Relaxed structures from a DFT study of SiCl adsorbed on Ni/Si-terminated NiSi(010) (axes b < a < c)

They can include metastable forms and reference structures, such as a clean host or a free molecule. Learned potentials proposed many of the starting structures, and made any amorphous part.

A slab (ClNi40Si41), relaxed in rev-vdW-DF2 with the first 32 atoms held:
82
Lattice="11.2008 0 0 -5.6004 10.3126 0 0 0 22.5" pbc="T T F"
Ni 1.742 0.04 6
Ni 7.342 0.04 6
Si -0.473 0.931 6
Si 5.128 0.931 6
Ni 1.058 2.618 6
Ni 6.659 2.618 6
Si 3.273 3.509 6
Si 8.873 3.509 6
Ni 1.742 5.196 6
Ni 7.343 5.196 6
Si -0.473 6.087 6
Si 5.128 6.087 6
Ni 1.058 7.774 6
Ni 6.659 7.774 6
Si -2.328 8.666 6
Si 3.273 8.666 6
Si 2.328 1.647 7.682
Si 7.928 1.647 7.682
Ni -1.058 2.538 7.682
Ni 4.542 2.538 7.682
Si 0.473 4.225 7.682
Si 6.073 4.225 7.682
Ni -1.742 5.117 7.682
Ni 3.858 5.117 7.682
Si -3.273 6.803 7.682
Si 2.328 6.803 7.682
Ni -1.058 7.695 7.682
Ni 4.542 7.695 7.682
Si 0.473 9.382 7.682
Si 6.073 9.382 7.682
Ni -1.742 10.273 7.682
Ni 3.858 10.273 7.682
Si 3.264 3.521 9.345
Si 8.857 3.516 9.341
Ni 1.748 5.211 9.348
Si -0.457 6.098 9.339
Ni 6.646 7.786 9.344
Si -2.335 8.684 9.343
Ni 1.743 0.051 9.362
Ni 7.353 0.055 9.364
Si -0.467 0.931 9.351
Si 5.145 0.933 9.352
Ni 1.059 2.623 9.352
Ni 6.67 2.631 9.389
Ni 7.334 5.208 9.359
Si 5.11 6.095 9.364
Ni 1.062 7.789 9.378
Si 3.26 8.674 9.353
Si 2.345 1.649 11.04
Ni -1.069 2.534 10.999
Ni 4.539 2.543 11.01
Si 0.451 4.219 10.987
Si 6.031 4.249 11.032
Ni -1.727 5.123 10.997
Si -3.257 6.815 11.009
Ni -1.073 7.717 11.005
Ni 4.493 7.697 11.029
Si 6.058 9.36 11.024
Ni 3.878 10.282 11.049
Si 7.974 1.663 11.075
Ni 3.831 5.112 11.061
Si 2.278 6.742 11.106
Si 0.484 9.387 11.051
Ni -1.699 10.283 11.051
Ni 7.298 5.281 12.538
Ni 1.764 0.048 12.552
Ni 7.352 0.088 12.598
Ni 6.691 2.706 12.563
Ni 1.024 7.796 12.6
Ni 6.659 7.804 12.561
Si -0.345 0.852 12.67
Si 5.237 0.962 12.667
Ni 1.037 2.642 12.657
Si 3.201 3.452 12.663
Si 8.824 3.612 12.737
Ni 1.608 5.117 12.688
Si -0.517 6.141 12.716
Si 5.167 6.095 12.683
Si -2.402 8.618 12.682
Si 3.168 8.633 12.669
Si -0.314 3.98 13.916
Cl -0.186 3.976 15.991

A slab (ClNi40Si41), relaxed in rev-vdW-DF2 with the first 32 atoms held:
82
Lattice="11.2008 0 0 -5.6004 10.3126 0 0 0 22.5" pbc="T T F"
Ni 1.742 0.04 6
Ni 7.342 0.04 6
Si -0.473 0.931 6
Si 5.128 0.931 6
Ni 1.058 2.618 6
Ni 6.659 2.618 6
Si 3.273 3.509 6
Si 8.873 3.509 6
Ni 1.742 5.196 6
Ni 7.343 5.196 6
Si -0.473 6.087 6
Si 5.128 6.087 6
Ni 1.058 7.774 6
Ni 6.659 7.774 6
Si -2.328 8.666 6
Si 3.273 8.666 6
Si 2.328 1.647 7.682
Si 7.928 1.647 7.682
Ni -1.058 2.538 7.682
Ni 4.542 2.538 7.682
Si 0.473 4.225 7.682
Si 6.073 4.225 7.682
Ni -1.742 5.117 7.682
Ni 3.858 5.117 7.682
Si -3.273 6.803 7.682
Si 2.328 6.803 7.682
Ni -1.058 7.695 7.682
Ni 4.542 7.695 7.682
Si 0.473 9.382 7.682
Si 6.073 9.382 7.682
Ni -1.742 10.273 7.682
Ni 3.858 10.273 7.682
Ni 7.35 0.05 9.349
Si -0.455 0.948 9.35
Si 5.141 0.943 9.339
Si 3.251 3.511 9.346
Ni 7.351 5.203 9.348
Si -0.465 6.094 9.347
Si 5.153 6.104 9.331
Si 3.278 8.68 9.344
Ni 1.753 0.043 9.356
Ni 1.051 2.635 9.371
Ni 6.664 2.631 9.367
Si 8.873 3.502 9.356
Ni 1.722 5.205 9.391
Ni 1.056 7.788 9.358
Ni 6.671 7.791 9.351
Si -2.327 8.657 9.358
Si 2.337 1.632 11.04
Si 7.957 1.647 11.029
Ni 4.517 2.534 11.021
Si 6.04 4.228 11.016
Ni -1.74 5.097 10.984
Ni 3.858 5.132 10.968
Si 2.366 6.845 11.02
Ni -1.066 7.681 11.048
Ni 4.55 7.71 11.022
Si 0.457 9.372 11.021
Ni -1.724 10.275 10.997
Ni 3.899 10.283 11.014
Ni -1.081 2.538 11.073
Si 0.416 4.24 11.08
Si -3.262 6.779 11.053
Si 6.102 9.356 11.056
Ni 7.342 0.073 12.546
Ni 6.639 2.635 12.523
Ni 1.776 5.269 12.515
Ni 1.778 0.05 12.593
Ni 1.077 2.653 12.571
Si 3.192 3.518 12.631
Ni 7.293 5.216 12.619
Si 5.184 6.055 12.611
Ni 6.683 7.782 12.623
Ni 1.115 7.851 12.575
Si -0.351 0.887 12.653
Si 5.196 0.89 12.653
Si -0.352 6.125 12.729
Si -2.364 8.634 12.682
Si 3.247 8.683 12.684
Si 8.778 3.395 12.808
Si -2.147 5.407 14.021
Cl -2.216 5.562 16.09

A slab (ClNi40Si41), relaxed in rev-vdW-DF2 with the first 32 atoms held:
82
Lattice="11.2008 0 0 -5.6004 10.3126 0 0 0 22.5" pbc="T T F"
Ni 1.742 0.04 6
Ni 7.342 0.04 6
Si -0.473 0.931 6
Si 5.128 0.931 6
Ni 1.058 2.618 6
Ni 6.659 2.618 6
Si 3.273 3.509 6
Si 8.873 3.509 6
Ni 1.742 5.196 6
Ni 7.343 5.196 6
Si -0.473 6.087 6
Si 5.128 6.087 6
Ni 1.058 7.774 6
Ni 6.659 7.774 6
Si -2.328 8.666 6
Si 3.273 8.666 6
Si 2.328 1.647 7.682
Si 7.928 1.647 7.682
Ni -1.058 2.538 7.682
Ni 4.542 2.538 7.682
Si 0.473 4.225 7.682
Si 6.073 4.225 7.682
Ni -1.742 5.117 7.682
Ni 3.858 5.117 7.682
Si -3.273 6.803 7.682
Si 2.328 6.803 7.682
Ni -1.058 7.695 7.682
Ni 4.542 7.695 7.682
Si 0.473 9.382 7.682
Si 6.073 9.382 7.682
Ni -1.742 10.273 7.682
Ni 3.858 10.273 7.682
Si -0.452 0.913 9.349
Si 8.86 3.504 9.338
Ni 1.753 5.203 9.329
Si -0.446 6.1 9.323
Ni 1.038 7.808 9.325
Ni 1.744 0.044 9.368
Ni 7.344 0.053 9.382
Si 5.13 0.964 9.363
Ni 1.068 2.626 9.351
Ni 6.654 2.644 9.378
Si 3.27 3.509 9.351
Ni 7.339 5.192 9.392
Si 5.141 6.081 9.358
Ni 6.657 7.776 9.37
Si -2.322 8.685 9.356
Si 3.268 8.677 9.353
Si 2.316 1.647 11.047
Si 7.97 1.657 11.033
Ni -1.037 2.525 10.971
Si 0.509 4.236 11.034
Ni -1.674 5.1 10.96
Ni 3.847 5.124 10.998
Si -3.222 6.793 11.003
Si 2.283 6.815 10.969
Ni -1.077 7.695 11.03
Ni 4.509 7.655 11.007
Ni -1.725 10.31 11.043
Ni 4.524 2.582 11.074
Si 6.019 4.303 11.113
Si 6.059 9.335 11.055
Si 0.452 9.375 11.05
Ni 3.892 10.259 11.053
Ni 7.546 5.166 12.525
Ni 1.722 0.067 12.572
Ni 7.358 0.079 12.566
Si 5.261 0.957 12.641
Ni 1.02 2.661 12.588
Ni 6.735 2.702 12.58
Ni 1.831 5.274 12.639
Si -0.386 6.018 12.646
Ni 6.719 7.717 12.593
Ni 1.028 7.797 12.569
Si -0.411 0.908 12.7
Si 3.154 3.435 12.707
Si 8.956 3.424 12.704
Si 3.182 8.643 12.714
Si -2.409 8.669 12.656
Si 3.916 6.369 13.045
Si 6.048 5.929 13.902
Cl 6.219 5.83 15.969
